Relaxed structures: amorphous SiO2/HfO2 with an oxide layer of 50% Ge and 50% Tb

Each slab has the added oxide between SiO2 below and HfO2 above. Learned potentials melted, quenched and relaxed it. DFT then relaxed only its middle, for up to 12 steps.

A slab (Ge4Hf24O110Si24Tb4), relaxed in r2SCAN:
166
Lattice="10.5 0 0 0 10.5 0 0 0 29" pbc="T T F"
O 7.592 0.254 5.179
O 5.003 0.852 5.169
O 8.409 8.034 5.184
O 10.147 10.115 5.405
O 2.281 0.068 5.455
O 4.732 4.597 5.619
O 7.334 5.437 5.556
O 6.743 2.852 5.724
Si 8.635 9.6 5.706
Si 6.46 1.243 5.839
O 3.147 2.494 5.922
O 2.041 4.934 5.893
Si 3.574 0.929 5.968
O 9.927 5.965 5.989
Si 8.407 6.592 6.015
Si 6.264 4.363 6.174
Si 3.355 4.049 6.307
Si 0.918 10.482 6.353
Si 0.693 5.272 6.76
O 0.814 1.424 7.076
O 8.428 9.501 7.316
O 3.861 0.274 7.443
O 6.341 0.931 7.432
O 0.218 3.897 7.425
O 7.872 6.981 7.507
O 5.873 8.886 7.623
O 0.94 9.397 7.557
O 6.105 4.55 7.806
O 3.555 4.084 7.933
O 1.153 6.205 7.988
Si 7.405 8.448 8.011
Si 5.293 10.36 8.084
Si 0.314 2.493 8.166
O 9.287 2.164 8.559
Si 4.897 4.13 8.847
Si 0.265 9.448 9.067
O 1.37 2.364 9.408
O 10.363 7.926 9.435
O 9.396 10.251 9.393
Si 0.909 6.683 9.509
O 7.363 8.513 9.632
O 5.292 2.832 9.719
O 5.365 10.333 9.697
O 4.69 5.378 9.839
Si 8.942 1.231 9.854
O 1.341 10.246 10.034
O 2.129 7.393 10.328
O 7.448 1.369 10.397
O 0.417 5.407 10.395
O 4.875 7.986 10.42
Si 6.081 9.064 10.459
Si 1.128 1.259 10.583
O 10.07 1.562 10.994
Si 6.179 2.267 10.996
Si 4.807 6.471 10.972
O 6.955 3.575 11.626
O 6.199 6.366 11.796
O 2.071 1.472 11.911
O 5.242 1.506 12.043
Si 0.373 5.193 12.018
Si 2.38 7.404 11.961
O 6.547 9.427 11.962
O 3.617 6.323 12.056
O 9.333 4.986 12.426
O 1.141 3.846 12.518
O 1.104 6.551 12.618
O 2.814 8.768 12.701
Ge 7.981 4.006 12.956
Tb 3.934 0.241 13.226
Si 1.377 2.378 13.155
Si 6.337 6.517 13.369
O 0.06 1.512 13.504
Si 7.177 9.414 13.479
O 8.726 9.919 13.597
O 7.171 5.252 13.902
O 7.239 7.808 13.876
O 8.155 2.749 14.108
O 2.46 2.35 14.338
O 5.122 6.497 14.39
O 6.072 10.176 14.375
Ge 9.91 0.304 14.545
O 0.815 9.991 15.264
O 3.592 0.14 15.489
O 1.337 5.529 15.504
Tb 3.324 6.587 15.541
O 0.053 3.198 15.609
O 8.935 5.162 15.781
O 8.978 0.91 15.911
Hf 8.643 3.141 16.022
O 3.697 4.471 16.026
Hf 1.874 3.407 16.141
Tb 7.004 6.35 16.103
Ge 10.354 6.044 16.244
O 9.723 7.685 16.308
Ge 2.091 0.012 16.398
O 6.754 4.025 16.41
O 4.967 8.15 16.489
Tb 5.533 10.363 16.608
O 1.653 1.512 17.204
Hf 5.085 3.967 17.396
O 2.456 9.284 17.629
O 2.815 6.532 17.749
O 6.821 1.395 17.78
O 5.401 5.939 17.841
O 7.796 9.277 17.832
Hf 8.881 0.523 17.896
O 4.029 2.368 17.96
O 0.039 5.943 18.02
O 7.952 6.411 18.038
O 9.014 2.547 18.09
O 1.536 3.927 18.096
Hf 4.36 7.782 18.368
Hf 9.489 7.775 18.39
O 10.362 9.837 18.569
O 5.112 9.714 18.701
Hf 2.523 2.521 19.177
Hf 1.72 5.86 19.238
O 5.932 3.92 19.288
Hf 7.435 2.603 19.464
Hf 6.854 5.801 19.543
Hf 1.639 9.363 19.544
Hf 6.806 9.297 19.644
O 0.554 7.605 19.676
O 5.769 7.532 19.806
O 8.081 0.626 19.95
O 2.611 0.641 19.961
O 3.014 4.315 20.018
O 3.009 7.824 19.97
O 8.296 4.331 20.055
O 8.269 7.83 20.064
O 1.783 2.474 21.646
O 1.78 5.978 21.65
O 1.778 9.469 21.646
O 7.032 2.477 21.657
O 7.027 5.98 21.663
O 7.026 9.473 21.659
O 4.312 2.473 21.847
O 4.31 5.973 21.844
O 9.559 2.475 21.851
O 9.556 5.975 21.851
O 4.308 9.471 21.852
O 9.555 9.47 21.855
Hf 3.198 0.722 22.129
Hf 8.447 0.723 22.14
Hf 3.196 4.223 22.128
Hf 8.444 4.223 22.143
Hf 3.193 7.721 22.131
Hf 8.44 7.723 22.145
Hf 0.536 2.471 23.234
Hf 5.781 2.472 23.241
Hf 0.531 5.972 23.236
Hf 5.776 5.972 23.244
Hf 0.535 9.469 23.236
Hf 5.78 9.471 23.244
O 1.829 0.719 23.6
O 7.076 0.724 23.612
O 1.83 4.218 23.603
O 7.076 4.22 23.618
O 1.829 7.724 23.61
O 7.076 7.727 23.623
O 4.634 0.723 23.663
O 9.889 0.723 23.663
O 4.633 4.225 23.66
O 9.889 4.225 23.665
O 4.633 7.719 23.663
O 9.887 7.72 23.667

A slab (Ge4Hf24O110Si24Tb4), relaxed in r2SCAN:
166
Lattice="10.5 0 0 0 10.5 0 0 0 29" pbc="T T F"
O 1.678 7.81 5.047
O 2.26 10.498 5.279
O 1.025 2.388 5.489
O 1.518 5.007 5.545
O 9.948 6.637 5.512
O 4.038 8.484 5.699
O 7.526 5.428 5.818
Si 1.042 6.544 5.828
Si 2.509 8.99 5.805
O 3.497 2.172 6.145
Si 2.102 1.363 6.155
O 5.747 3.474 6.219
O 9.637 4.157 6.238
O 5.216 6.1 6.179
O 5.687 0.768 6.305
Si 0.705 3.779 6.264
Si 9.001 5.64 6.366
Si 6.244 4.941 6.665
Si 4.938 7.596 6.707
Si 4.978 2.168 6.759
O 6.199 8.6 6.979
O 1.365 6.654 7.427
O 2.074 9.091 7.357
Si 6.011 10.142 7.446
O 1.629 1.094 7.703
O 0.963 3.523 7.866
O 8.922 6.267 7.858
O 7.383 0.137 8.114
O 4.189 7.248 8.075
O 9.574 1.588 8.163
O 6.573 4.87 8.272
O 4.911 2.234 8.402
Si 1.471 7.997 8.353
Si 0.591 2.062 8.507
O 4.709 10.22 8.472
O 10.448 8.305 8.78
Si 8.236 1.189 8.982
Si 9.326 7.185 9.109
O 7.46 2.591 9.169
Si 4.636 0.993 9.488
Si 6.792 3.976 9.601
Si 3.812 7.155 9.622
O 2.301 7.736 9.697
O 8.036 7.936 9.761
O 0.862 2.122 10.1
O 3.188 1.053 10.183
O 10.061 6.249 10.226
O 3.88 5.682 10.268
O 4.78 8.156 10.413
O 8.688 0.692 10.452
O 5.465 3.682 10.471
O 7.764 4.789 10.641
O 5.66 0.815 10.724
Si 2.211 2.034 10.992
O 2.904 3.469 11.211
Si 4.233 4.407 11.212
Ge 7.792 8.24 11.472
O 9.106 2.892 11.844
Si 10.217 6.574 11.786
Si 8.657 1.32 11.958
O 6.487 7.216 12.049
Si 5.047 7.971 11.994
Si 8.364 4.294 12.064
O 7.323 9.773 12.071
O 1.23 6.784 12.207
O 9.313 7.839 12.234
Si 5.99 0.378 12.296
O 1.856 1.363 12.444
O 9.62 5.265 12.589
O 3.882 7.08 12.616
O 4.944 9.462 12.617
O 7.238 1.464 12.735
O 4.62 4.648 12.757
O 9.828 0.652 12.867
O 7.341 4.343 13.29
O 4.994 1.151 13.427
Ge 2.409 6.887 13.462
Si 0.629 1.303 13.559
Ge 5.84 4.962 14.006
Tb 3.398 10.309 14.222
O 0.411 2.716 14.317
O 5.951 6.597 14.544
O 2.39 8.318 14.462
O 2.023 5.712 14.674
O 1.249 0.41 14.752
Tb 10.428 4.776 14.872
O 5.512 3.919 15.345
Tb 5.66 1.847 15.406
O 4.968 9.585 15.724
O 3.585 1.303 15.933
O 0.095 7 15.892
O 8.483 5.202 15.989
Hf 5.82 7.719 16.19
Hf 2.116 7.373 16.343
O 7.84 8.071 16.343
Tb 1.456 1.961 16.395
O 3.996 6.696 16.469
Ge 8.973 6.809 16.521
O 0.617 3.968 16.773
O 2.36 9.212 17.235
O 5.729 1.253 17.648
O 6.173 6.183 17.611
Hf 4.235 10.367 17.637
O 10.265 0.902 17.781
O 2.143 6.32 18.031
O 5.207 8.605 18
Hf 4.235 5.527 18.243
O 9.324 6.128 18.172
Hf 7.467 4.847 18.349
O 2.535 1.069 18.375
Hf 0.965 10.019 18.535
O 8.107 2.939 18.635
Hf 0.879 4.888 18.581
O 5.662 3.941 18.707
O 2.774 4.003 18.763
O 10.38 8.507 18.901
Hf 9.438 1.755 19.528
Hf 6.023 1.991 19.485
O 0.442 3.135 19.595
O 7.515 8.213 19.779
O 4.71 10.277 19.754
O 4.447 6.558 19.877
Hf 9.252 7.252 19.941
Hf 5.603 8.323 19.926
Hf 2.406 2.377 19.957
O 7.691 0.876 20.147
O 7.829 5.583 20.134
O 0.704 0.597 20.201
O 0.419 5.914 20.216
O 4.276 2.283 20.34
O 2.431 4.095 21.786
O 5.934 4.095 21.787
O 9.434 4.096 21.789
O 2.433 9.345 21.775
O 5.93 9.347 21.776
O 9.434 9.35 21.774
O 2.432 1.371 21.97
O 5.932 1.371 21.973
O 9.432 1.376 21.971
O 2.433 6.619 21.981
O 5.934 6.619 21.979
O 9.433 6.622 21.969
Hf 0.682 0.257 22.257
Hf 4.181 0.255 22.255
Hf 7.683 0.258 22.256
Hf 0.682 5.504 22.27
Hf 4.183 5.505 22.271
Hf 7.683 5.504 22.271
Hf 2.433 2.837 23.365
Hf 5.933 2.837 23.367
Hf 9.433 2.838 23.369
Hf 2.433 8.093 23.362
Hf 5.934 8.094 23.362
Hf 9.434 8.092 23.356
O 0.684 4.13 23.742
O 4.181 4.13 23.74
O 7.682 4.13 23.744
O 0.681 9.383 23.728
O 4.181 9.384 23.729
O 7.679 9.383 23.725
O 0.682 1.688 23.788
O 4.181 1.688 23.786
O 7.683 1.688 23.79
O 0.678 6.943 23.791
O 4.183 6.943 23.794
O 7.686 6.944 23.791

A slab (Ge4Hf24O110Si24Tb4), relaxed in r2SCAN:
166
Lattice="10.5 0 0 0 10.5 0 0 0 29" pbc="T T F"
O 5.72 2.302 5.135
O 0.426 2.668 5.07
O 3.056 2.138 5.192
O 8.345 2.953 5.222
O 6.562 4.777 5.701
Si 6.883 3.196 5.83
Si 9.728 3.36 5.931
Si 4.426 1.811 5.983
Si 1.737 2.535 6.026
O 4.343 6.039 6.025
O 10.031 4.957 6.056
O 3.531 8.483 6.103
O 1.696 6.511 6.204
O 4.562 0.267 6.359
Si 3.181 6.99 6.605
Si 5.746 5.693 6.75
O 1.871 3.975 6.794
Si 0.891 5.282 6.896
O 1.403 1.349 7.102
O 6.633 6.939 7.238
Si 4.098 9.515 7.226
O 4.299 2.592 7.406
O 6.863 2.815 7.425
O 9.836 2.84 7.485
O 9.449 0.381 7.96
Si 0.095 1.511 8.057
O 5.412 4.876 8.111
O 5.341 8.984 8.115
Si 5.512 3.273 8.225
O 3.284 7.019 8.24
O 7.892 8.933 8.287
O 0.522 5.616 8.434
Si 6.588 8.017 8.442
O 2.936 9.624 8.378
Si 8.443 10.231 9.013
Si 2.564 8.214 9.137
O 0.948 7.966 9.26
O 7.292 0.783 9.361
O 0.659 1.786 9.534
O 5.641 2.735 9.744
O 8.982 6.51 9.734
Si 0.127 6.593 9.68
O 6.533 7.429 9.923
Si 6.268 1.398 10.428
O 9.171 9.8 10.382
O 5.104 0.285 10.627
O 3.246 8.152 10.585
Si 7.731 6.732 10.758
Si 1.373 1.748 10.966
O 2.234 0.382 11.145
O 2.356 3.006 11.306
O 0.533 6.367 11.259
O 6.944 5.508 11.483
Ge 3.846 0.238 11.828
O 7.054 1.695 11.821
Si 9.149 9.161 11.848
O 4.603 4.151 11.876
O 8.302 7.739 11.915
O 0.149 1.841 12.027
Si 3.594 7.837 12.135
O 4.777 6.758 12.194
O 0.174 8.816 12.219
Si 5.558 5.358 12.326
O 9.137 4.57 12.418
Si 3.499 3.137 12.474
Si 0.696 7.315 12.62
O 4.106 1.666 12.78
O 4.033 9.284 12.761
Ge 9.886 3.147 12.878
O 2.276 7.322 12.89
O 8.435 10.143 12.891
Si 7.624 1.046 13.21
O 8.749 2.102 13.818
O 2.94 3.654 13.888
O 5.989 5.032 13.883
O 10.413 7.019 14.022
Tb 8.492 5.839 14.207
O 6.617 0.672 14.347
O 0.36 3.661 14.277
O 6.791 7.39 14.455
O 4.02 7.039 14.844
Si 1.835 3.54 15.069
Ge 5.547 6.305 15.075
Tb 7.02 9.339 15.446
O 1.524 2.124 15.821
O 8.603 4.363 15.828
O 1.669 9.057 15.829
Tb 9.69 2.487 15.945
O 9.113 9.861 16.024
O 1.96 4.762 16.069
O 8.726 6.953 16.218
Hf 10.303 8.224 16.163
Hf 3.451 8.335 16.23
O 5.013 9.6 16.218
O 5.816 5.959 16.741
Tb 1.817 0.487 17.45
Hf 8.885 5.359 17.59
O 0.274 6.63 17.619
O 3.123 6.936 17.622
O 10.201 1.348 17.734
O 3.828 1.475 17.701
O 7.109 1.223 17.812
O 10.444 4.001 17.802
O 7.073 9.152 17.878
Hf 1.857 5.264 18.047
O 10.468 9.165 17.993
O 3.796 4.333 18.085
O 7.039 4.281 18.136
O 3.425 9.426 18.075
Hf 5.257 0.088 18.181
Ge 5.418 5.092 18.341
Hf 8.751 10.466 18.288
O 8.599 6.732 19.128
O 5.382 6.651 19.241
O 1.792 1.569 19.361
Hf 3.585 2.638 19.383
Hf 10.497 2.656 19.443
Hf 7.115 2.636 19.466
Hf 0.111 7.795 19.479
Hf 7.012 7.914 19.482
Hf 3.362 7.951 19.459
O 5.335 1.481 19.705
O 1.772 6.611 19.701
O 8.786 1.393 19.762
O 1.763 4.003 19.775
O 8.839 3.93 19.913
O 5.353 3.995 19.925
O 5.274 9.2 19.853
O 8.75 9.18 19.925
O 1.713 9.105 19.954
O 0.03 2.799 21.566
O 3.533 2.799 21.563
O 7.04 2.797 21.567
O 7.036 8.046 21.558
O 0.03 8.05 21.555
O 3.532 8.051 21.556
O 0.03 0.077 21.75
O 7.033 0.074 21.747
O 3.534 0.077 21.752
O 0.028 5.324 21.758
O 3.53 5.323 21.759
O 7.033 5.323 21.759
Hf 1.778 4.21 22.049
Hf 5.281 4.211 22.05
Hf 1.78 9.463 22.036
Hf 5.282 9.46 22.04
Hf 8.781 9.457 22.036
Hf 8.78 4.206 22.053
Hf 0.03 1.542 23.146
Hf 3.533 1.546 23.145
Hf 7.034 1.539 23.145
Hf 0.029 6.798 23.142
Hf 3.529 6.799 23.142
Hf 7.031 6.796 23.145
O 1.783 2.837 23.52
O 5.28 2.837 23.52
O 8.782 2.834 23.528
O 1.778 8.09 23.508
O 5.277 8.091 23.514
O 8.781 8.089 23.514
O 1.781 0.396 23.565
O 5.286 0.395 23.568
O 8.78 0.39 23.566
O 1.778 5.649 23.573
O 8.779 5.647 23.575
O 5.281 5.651 23.572

A slab (Ge4Hf24O110Si24Tb4), relaxed in r2SCAN:
166
Lattice="10.5 0 0 0 10.5 0 0 0 29" pbc="T T F"
O 8.34 2.939 5.088
O 9.342 5.638 5.327
O 2.795 9.296 5.518
O 4.373 0.968 5.676
O 0.444 3.66 5.686
O 0.24 7.899 5.652
Si 9.357 4.074 5.774
O 2.63 5.498 5.793
O 7.881 7.636 6.049
O 5.598 9.187 6.098
O 5.832 3.13 6.216
Si 9.432 7.019 6.195
Si 4.148 9.952 6.224
O 2.979 3.093 6.293
Si 1.805 4.212 6.418
O 5.072 6.774 6.386
Si 1.552 8.604 6.391
Si 4.413 2.364 6.524
Si 7.42 2.819 6.496
Si 6.339 7.835 6.663
Si 3.541 6.37 6.841
O 8.438 3.956 7.172
O 2.469 7.542 7.256
O 0.802 9.751 7.255
O 7.462 1.465 7.43
O 9.897 6.681 7.735
O 3.784 10.035 7.816
O 1.189 4.68 7.875
O 4.423 2.023 8.113
O 3.766 5.393 8.116
O 6.7 7.83 8.24
Si 0.62 0.262 8.494
O 9.77 1.144 8.48
O 1.883 1.278 8.494
Si 3.447 0.871 8.678
Si 0.252 5.694 8.736
Si 8.202 1.289 8.884
O 7.885 2.682 9.657
O 9.77 4.848 9.702
Si 4.188 5.761 9.664
O 5.833 5.793 9.682
Si 6.679 7.157 9.701
O 0.455 9.744 9.723
O 1.109 6.598 9.81
O 7.791 0.138 9.97
O 3.668 7.212 10.068
O 3.74 0.341 10.164
O 8.152 6.801 10.241
O 3.804 4.603 10.744
O 6.063 8.226 10.805
Si 8.97 5.576 10.915
Si 7.419 3.024 11.162
Tb 3.755 9 11.227
O 5.821 3.019 11.297
Si 0.434 9.907 11.308
Si 1.011 6.899 11.395
Si 8.046 0.224 11.597
O 8.086 4.428 11.647
O 1.318 0.68 11.668
O 1.177 8.518 11.752
Si 4.402 3.579 11.855
O 10.092 6.28 11.882
O 9.47 10.037 11.93
O 3.278 2.432 12.014
O 7.989 1.777 12.074
O 2.269 6.446 12.355
Si 6.45 8.332 12.425
O 6.981 9.883 12.459
Si 2.458 1.227 12.677
O 7.24 7.071 12.95
O 3.353 10.451 13.117
O 4.989 8.388 13.163
O 4.697 4.122 13.363
O 1.561 1.81 13.927
Ge 2.185 6.648 14.088
O 0.703 5.838 14.447
O 3.489 5.768 14.919
Tb 6.565 6.581 14.927
Tb 4.516 9.733 14.908
O 6.965 8.833 15.042
O 3.841 1.832 15.149
O 2.638 8.065 15.084
O 8.395 5.508 15.192
Hf 4.327 3.873 15.308
Si 2.235 1.926 15.379
O 8.666 0.941 15.528
Ge 9.953 6.061 15.695
O 2.213 3.511 15.916
O 6.183 4.179 15.876
Ge 7.539 10.214 15.898
Tb 8.329 3.084 16.018
O 6.011 0.641 16.066
O 10.299 7.727 16.091
O 10.235 4.347 16.381
O 1.596 0.949 16.451
O 5.078 7.714 16.475
Hf 3.3 6.887 16.749
O 4.131 5.117 17.193
Ge 1.239 4.227 17.26
O 1.577 5.923 17.514
O 7.423 9.631 17.668
O 9.612 2.36 17.8
O 7.105 2.738 17.845
O 4.532 2.499 17.863
O 9.416 6.289 17.925
Hf 0.337 7.735 18.04
O 10.167 9.711 18.03
O 4.709 9.804 17.955
Hf 5.906 0.991 18.149
O 6.634 6.197 18.076
Hf 0.544 1.022 18.167
Hf 5.747 4.335 18.229
O 2.382 8.28 18.176
Hf 6.032 8.103 18.344
O 1.622 3.124 18.543
O 2.167 0.701 19.329
Hf 3.36 2.538 19.523
Hf 8.538 2.735 19.513
Hf 8.36 6.035 19.544
Hf 3.407 9.575 19.456
Hf 8.672 9.716 19.502
O 7.378 0.849 19.569
O 7.227 4.349 19.708
O 7.509 8.026 19.701
O 4.642 0.902 19.93
O 4.544 4.15 19.869
O 9.735 4.375 19.95
O 10.043 7.932 19.919
O 4.731 8.031 19.858
O 9.917 0.947 19.971
O 3.465 2.632 21.607
O 8.717 2.632 21.598
O 3.467 6.131 21.609
O 8.718 6.132 21.597
O 3.465 9.634 21.608
O 8.716 9.633 21.598
O 0.744 2.629 21.798
O 5.991 2.628 21.803
O 0.745 6.129 21.796
O 5.992 6.127 21.801
O 0.743 9.627 21.799
O 5.991 9.628 21.803
Hf 4.878 0.878 22.095
Hf 10.13 0.878 22.083
Hf 4.878 4.377 22.094
Hf 10.13 4.378 22.082
Hf 4.88 7.877 22.093
Hf 10.131 7.878 22.082
Hf 2.213 2.627 23.19
Hf 7.467 2.627 23.184
Hf 2.213 6.127 23.19
Hf 7.467 6.127 23.184
Hf 2.213 9.627 23.191
Hf 7.467 9.627 23.185
O 1.067 0.878 23.611
O 3.508 0.881 23.567
O 6.321 0.877 23.616
O 8.76 0.88 23.555
O 1.066 4.379 23.612
O 3.507 4.378 23.566
O 6.32 4.378 23.615
O 8.76 4.38 23.553
O 1.066 7.877 23.612
O 3.508 7.88 23.564
O 6.32 7.877 23.616
O 8.759 7.879 23.552

A slab (Ge4Hf24O110Si24Tb4), relaxed in r2SCAN:
166
Lattice="10.5 0 0 0 10.5 0 0 0 29" pbc="T T F"
O 6.88 1.986 5.134
O 9.453 3.037 5.124
O 0.9 5.006 5.228
O 8.8 5.603 5.349
O 7.811 8.13 5.369
O 8.746 0.333 5.507
O 3.539 5.602 5.526
O 6.226 5.941 5.628
Si 8.409 1.913 5.71
Si 9.922 4.499 5.744
O 1.839 7.519 5.738
O 4.389 0.881 5.787
O 4.967 3.49 5.833
Si 2.026 5.938 5.991
Si 7.684 6.596 5.971
O 2.057 10.131 6.039
Si 5.539 1.998 6.057
Si 4.941 5.082 6.144
O 10.185 8.838 6.057
Si 8.664 9.329 6.118
Si 1.22 8.806 6.481
Si 3.386 0.126 6.828
O 8.416 2.32 7.281
O 10.035 4.465 7.373
O 3.985 9.291 7.514
O 5.978 1.661 7.603
O 1.813 5.718 7.592
O 7.998 6.759 7.585
O 8.048 9.364 7.638
O 4.933 5.23 7.747
O 3.024 1.074 8.072
O 1.264 8.725 8.102
O 1.68 3.224 8.17
Si 0.859 4.606 8.287
O 5.887 7.891 8.296
Si 7.259 2.281 8.397
Si 7.469 8.053 8.437
Si 4.512 8.521 8.815
Si 2.809 2.38 8.959
O 6.738 3.696 8.99
Si 5.252 4.342 9.049
O 4.19 3.143 9.124
O 3.565 7.32 9.337
O 9.832 9.919 9.399
Si 0.679 9.033 9.545
O 7.923 1.409 9.579
O 0.328 4.987 9.764
O 7.799 8.203 10.022
O 4.758 9.475 10.133
O 0.508 7.593 10.239
Si 9.086 0.562 10.299
O 4.96 5.256 10.34
O 1.662 9.99 10.424
O 2.346 2.028 10.474
Si 3.812 6.349 10.623
Si 0.827 6.113 10.809
O 10.335 1.447 10.852
O 7.858 5.602 10.935
O 2.388 5.708 10.987
Si 1.353 0.94 11.105
O 8.367 10.315 11.521
Si 7.878 8.764 11.559
Ge 4.796 8.857 11.788
O 4.289 7.203 11.897
Ge 8.116 4.782 12.312
O 0.163 6.099 12.298
O 6.442 8.82 12.318
O 8.799 3.191 12.498
O 8.954 8.031 12.507
O 1.624 0.746 12.713
O 1.081 8.582 12.793
O 3.662 9.671 12.816
Si 10.363 7.521 13.127
Si 2.102 9.74 13.297
O 7.678 5.422 13.879
Ge 8.794 2.474 14.135
O 7.135 2.15 14.426
O 9.832 1.122 14.565
O 10.283 7.23 14.684
O 2.038 9.821 14.883
Tb 1.238 2.486 14.995
O 9.789 3.637 15.02
Ge 6.783 5.435 15.38
O 5.76 6.822 15.549
O 4.507 1.105 15.716
O 5.693 4.126 15.676
Hf 6.037 2.229 16.072
O 1.611 4.361 16.054
Tb 10.192 5.591 16.052
Hf 3.27 10.265 16.403
Tb 9.319 10.423 16.458
O 1.735 1.279 16.605
O 4.209 8.54 16.601
O 8.002 5.377 16.655
Si 4.791 7.078 16.836
O 7.624 1.31 16.97
O 7.961 8.907 16.97
O 3.656 6.008 17.189
Hf 2.248 4.77 17.938
O 0.666 6.137 18.076
O 0.112 0.004 18.241
O 5.784 2.908 18.237
O 5.797 6.966 18.233
O 3.162 2.974 18.291
O 0.621 3.242 18.438
O 2.993 10.354 18.379
O 5.721 10.175 18.566
Hf 1.752 1.476 18.696
Tb 7.187 4.711 18.681
Hf 7.172 8.641 18.723
Hf 7.007 1.335 18.95
O 8.267 2.803 19.352
O 8.963 8.011 19.452
O 8.107 10.337 19.638
O 3.445 5.048 19.746
O 8.958 5.195 19.744
Hf 4.396 3.148 19.948
Hf 10.386 6.623 19.902
O 3.475 8.291 20.028
Hf 10.008 9.898 20.027
Hf 4.284 10.115 20.014
Hf 10.016 3.406 20.064
Hf 4.588 6.717 20.097
O 3.228 1.447 20.282
O 0.439 1.379 20.424
O 5.888 4.876 20.446
O 5.785 1.507 20.533
O 6.033 8.301 20.52
O 0.746 8.401 20.532
O 0.831 4.91 20.577
O 9.989 3.15 22.154
O 4.739 3.154 22.162
O 4.739 6.654 22.161
O 9.987 6.653 22.154
O 4.741 10.157 22.162
O 9.99 10.154 22.158
O 2.02 3.156 22.349
O 7.268 3.157 22.356
O 2.019 6.654 22.354
O 7.269 6.658 22.361
O 2.02 10.153 22.353
O 7.27 10.159 22.356
Hf 0.905 1.404 22.635
Hf 6.154 1.407 22.645
Hf 0.907 4.903 22.636
Hf 6.157 4.907 22.646
Hf 0.907 8.404 22.638
Hf 6.157 8.408 22.644
Hf 3.49 3.154 23.745
Hf 8.745 3.154 23.743
Hf 3.493 6.653 23.746
Hf 8.747 6.654 23.746
Hf 3.492 10.154 23.745
Hf 8.744 10.156 23.745
O 4.79 1.404 24.122
O 10.042 1.405 24.114
O 4.791 4.905 24.12
O 10.043 4.902 24.111
O 4.791 8.404 24.117
O 10.043 8.399 24.114
O 2.347 1.407 24.161
O 7.599 1.408 24.17
O 2.348 4.904 24.166
O 7.601 4.905 24.172
O 2.348 8.405 24.168
O 7.601 8.41 24.171
